Relaxed structures: F-43m TiCoSb(110) on R-3m BaGeF6(01-12)

3 cells of TiCoSb(110) on 2 of BaGeF6(01-12), with [1-1-2] along [2-1-10]; the film is strained by +1.7% and −4.9% in the plane and +1.5% along its normal. The learned potential PET-MAD placed the film on the substrate, for up to three pairs of terminations. DFT then relaxed up to 6 Å on each side of the interface, with the rest of the substrate held and the rest of the film rigid, and the same atoms of each slab alone.

The interface (12 Ba, 33 Co, 72 F, 12 Ge, 33 Sb and 33 Ti atoms), relaxed in r2SCAN+rVV10:
195
Lattice="0 7.2708 0 -9.6243 0 0 0 0 56" pbc="T T F"
F -6.638 7.266 7.179
F -1.825 7.266 7.179
F -9.541 1.364 8.225
F -4.729 1.364 8.225
F -9.545 5.893 8.226
F -4.733 5.893 8.226
Ge -5.806 7.266 8.705
Ge -0.993 7.266 8.705
Ba -8.167 3.631 8.944
Ba -3.355 3.631 8.944
F -6.974 1.253 9.411
F -2.162 1.253 9.411
F -6.974 6.013 9.419
F -2.162 6.013 9.419
F -5.825 3.633 10.254
F -1.013 3.633 10.254
F -5.059 7.268 10.376
F -0.247 7.268 10.376
F -8.778 2.394 11.341
F -3.966 2.394 11.341
F -8.779 4.873 11.338
F -3.967 4.873 11.338
Ba -7.524 0 11.844
Ba -2.712 0 11.844
Ge -5.125 3.634 11.939
Ge -0.312 3.634 11.939
F -6.286 2.392 12.493
F -1.474 2.392 12.493
F -6.286 4.878 12.491
F -1.474 4.878 12.491
F -5.184 0 13.358
F -0.372 0 13.358
F -9.206 3.635 13.578
F -4.393 3.635 13.578
F -8.101 1.254 14.42
F -3.289 1.254 14.42
F -8.101 6.017 14.42
F -3.289 6.017 14.42
Ge -9.26 0 15.007
Ge -4.448 0 15.007
Ba -6.854 3.635 15.007
Ba -2.042 3.635 15.007
F -5.607 1.254 15.594
F -0.795 1.254 15.594
F -5.607 6.017 15.594
F -0.795 6.017 15.594
F -9.315 3.635 16.436
F -4.503 3.635 16.436
F -8.525 0 16.656
F -3.713 0 16.656
F -7.421 2.381 17.498
F -2.608 2.381 17.498
F -7.421 4.889 17.498
F -2.608 4.889 17.498
Ba -6.174 0 18.085
Ba -1.361 0 18.085
Ge -8.58 3.635 18.085
Ge -3.768 3.635 18.085
F -4.926 2.381 18.673
F -0.114 2.381 18.673
F -4.926 4.889 18.673
F -0.114 4.889 18.673
F -8.634 0 19.515
F -3.822 0 19.515
F -7.844 3.635 19.735
F -3.032 3.635 19.735
F -1.928 6.013 20.525
F -6.76 1.241 20.602
F -1.966 1.246 20.624
F -6.793 6.029 20.668
Ba -0.652 3.671 21.138
Ge -7.954 0.021 21.192
Ba -5.471 3.582 21.16
Ge -3.095 7.232 21.173
F -9.129 1.271 21.693
F -4.244 5.97 21.691
F -4.23 1.197 21.831
F -9.111 6.047 21.797
F -7.884 3.527 22.519
F -2.333 7.096 22.809
F -7.288 0.139 22.882
F -3.273 3.778 23.015
F -6.053 4.984 23.305
F -1.152 2.475 23.412
F -5.944 2.552 23.826
Ge -7.199 3.829 24.175
Ba -5.051 7.209 24.305
Ba -0.17 0.095 24.364
F -8.346 5.183 24.41
F -3.259 1.708 24.548
Ge -2.393 3.263 24.477
F -1.473 4.769 24.478
F -8.244 2.598 24.882
F -6.31 4.43 25.638
F -3.588 3.928 25.662
F -1.372 2.504 25.844
Sb -6.021 1.761 27.519
Sb -2.769 6.682 27.5
Ti -4.312 4.208 27.668
Sb -9.14 4.394 27.682
Ti -1.115 1.831 27.758
Co -6.613 4.279 27.794
Co -0.25 6.829 27.799
Co -3.516 1.831 27.899
Ti -7.53 6.708 27.864
Ti -4.225 0.716 29.718
Ti -7.424 3.135 29.729
Co -3.427 5.518 29.738
Sb -9.106 0.746 29.834
Co -6.662 0.656 29.765
Sb -2.686 3.148 29.811
Co -0.239 3.116 29.769
Sb -5.861 5.536 29.799
Ti -1.07 5.576 29.756
Sb -5.9 1.902 31.854
Co -3.426 1.919 31.881
Ti -1.051 1.918 31.885
Sb -9.105 4.338 31.855
Co -6.631 4.333 31.874
Ti -4.252 4.33 31.878
Ti -7.458 6.747 31.872
Sb -2.704 6.761 31.856
Co -0.228 6.764 31.882
Sb -9.102 0.701 33.962
Co -6.628 0.701 33.962
Ti -4.254 0.702 33.962
Ti -7.462 3.126 33.962
Sb -2.686 3.124 33.962
Co -0.211 3.125 33.962
Sb -5.894 5.548 33.962
Co -3.42 5.548 33.962
Ti -1.046 5.549 33.962
Sb -5.894 1.913 36.057
Co -3.42 1.913 36.057
Ti -1.046 1.914 36.057
Sb -9.102 4.336 36.057
Co -6.628 4.337 36.057
Ti -4.254 4.337 36.057
Ti -7.462 6.761 36.057
Sb -2.686 6.76 36.057
Co -0.211 6.76 36.057
Sb -9.102 0.701 38.152
Co -6.628 0.701 38.152
Ti -4.254 0.702 38.152
Ti -7.462 3.126 38.152
Sb -2.686 3.124 38.152
Co -0.211 3.125 38.152
Sb -5.894 5.548 38.152
Co -3.42 5.548 38.152
Ti -1.046 5.549 38.152
Sb -5.894 1.913 40.247
Co -3.42 1.913 40.247
Ti -1.046 1.914 40.247
Sb -9.102 4.336 40.247
Co -6.628 4.337 40.247
Ti -4.254 4.337 40.247
Ti -7.462 6.761 40.247
Sb -2.686 6.76 40.247
Co -0.211 6.76 40.247
Sb -9.102 0.701 42.342
Co -6.628 0.701 42.342
Ti -4.254 0.702 42.342
Ti -7.462 3.126 42.342
Sb -2.686 3.124 42.342
Co -0.211 3.125 42.342
Sb -5.894 5.548 42.342
Co -3.42 5.548 42.342
Ti -1.046 5.549 42.342
Sb -5.9 1.907 44.445
Co -3.426 1.903 44.393
Ti -1.05 1.91 44.404
Sb -9.108 4.331 44.445
Co -6.634 4.327 44.393
Ti -4.258 4.334 44.404
Ti -7.466 6.758 44.404
Sb -2.692 6.754 44.445
Co -0.218 6.75 44.393
Sb -9.112 0.702 46.463
Co -6.657 0.663 46.507
Sb -2.696 3.125 46.463
Co -0.241 3.087 46.507
Sb -5.904 5.549 46.463
Co -3.449 5.511 46.507
Ti -4.25 0.689 46.577
Ti -7.458 3.113 46.577
Ti -1.042 5.536 46.577
Co -3.468 1.844 48.422
Co -6.676 4.268 48.422
Co -0.26 6.691 48.422
Ti -1.102 1.854 48.476
Ti -4.31 4.278 48.476
Ti -7.518 6.702 48.476
Sb -5.983 1.828 48.778
Sb -9.191 4.251 48.778
Sb -2.775 6.675 48.778

The strained slab of F-43m TiCoSb(110) alone (33 Co, 33 Sb and 33 Ti atoms), relaxed in r2SCAN+rVV10:
99
Lattice="0 7.2708 0 -9.6243 0 0 0 0 34.56" pbc="T T F"
Sb -6.021 1.8 6.586
Sb -9.229 4.223 6.586
Sb -2.812 6.647 6.586
Ti -1.139 1.823 6.96
Co -3.493 1.867 7.004
Ti -4.347 4.247 6.96
Co -6.701 4.291 7.004
Ti -7.555 6.671 6.96
Co -0.285 6.714 7.004
Ti -4.203 0.716 8.842
Ti -7.411 3.14 8.842
Ti -0.995 5.564 8.842
Co -6.639 0.664 8.881
Co -0.223 3.088 8.881
Co -3.431 5.512 8.881
Sb -9.079 0.726 8.962
Sb -2.663 3.149 8.962
Sb -5.871 5.573 8.962
Sb -5.882 1.904 10.978
Co -3.407 1.911 11.016
Ti -1.029 1.905 11.015
Sb -9.09 4.327 10.978
Co -6.615 4.335 11.016
Ti -4.237 4.329 11.015
Ti -7.445 6.752 11.015
Sb -2.674 6.751 10.978
Co -0.199 6.758 11.016
Sb -9.083 0.699 13.092
Co -6.609 0.699 13.092
Ti -4.235 0.7 13.092
Ti -7.443 3.124 13.092
Sb -2.667 3.122 13.092
Co -0.193 3.123 13.092
Sb -5.875 5.546 13.092
Co -3.401 5.546 13.092
Ti -1.027 5.547 13.092
Sb -5.875 1.911 15.187
Co -3.401 1.911 15.187
Ti -1.027 1.912 15.187
Sb -9.083 4.334 15.187
Co -6.609 4.335 15.187
Ti -4.235 4.335 15.187
Ti -7.443 6.759 15.187
Sb -2.667 6.758 15.187
Co -0.193 6.758 15.187
Sb -9.083 0.699 17.282
Co -6.609 0.699 17.282
Ti -4.235 0.7 17.282
Ti -7.443 3.124 17.282
Sb -2.667 3.122 17.282
Co -0.193 3.123 17.282
Sb -5.875 5.546 17.282
Co -3.401 5.546 17.282
Ti -1.027 5.547 17.282
Sb -5.875 1.911 19.377
Co -3.401 1.911 19.377
Ti -1.027 1.912 19.377
Sb -9.083 4.334 19.377
Co -6.609 4.335 19.377
Ti -4.235 4.335 19.377
Ti -7.443 6.759 19.377
Sb -2.667 6.758 19.377
Co -0.193 6.758 19.377
Sb -9.083 0.699 21.471
Co -6.609 0.699 21.472
Ti -4.235 0.7 21.472
Ti -7.443 3.124 21.472
Sb -2.667 3.122 21.471
Co -0.193 3.123 21.472
Sb -5.875 5.546 21.471
Co -3.401 5.546 21.472
Ti -1.027 5.547 21.472
Co -3.407 1.901 23.523
Ti -1.031 1.908 23.534
Co -6.615 4.325 23.523
Ti -4.239 4.332 23.534
Co -0.199 6.748 23.523
Ti -7.447 6.756 23.534
Sb -5.882 1.905 23.575
Sb -9.09 4.329 23.575
Sb -2.674 6.752 23.575
Sb -9.093 0.7 25.593
Co -6.638 0.661 25.637
Sb -2.677 3.123 25.593
Co -0.222 3.085 25.637
Sb -5.885 5.547 25.593
Co -3.43 5.509 25.637
Ti -4.231 0.687 25.707
Ti -7.439 3.111 25.707
Ti -1.023 5.534 25.707
Co -3.449 1.842 27.552
Ti -1.083 1.852 27.606
Co -6.657 4.266 27.552
Ti -4.291 4.276 27.606
Ti -7.499 6.7 27.606
Co -0.241 6.689 27.552
Sb -5.964 1.826 27.908
Sb -9.172 4.249 27.908
Sb -2.756 6.673 27.908
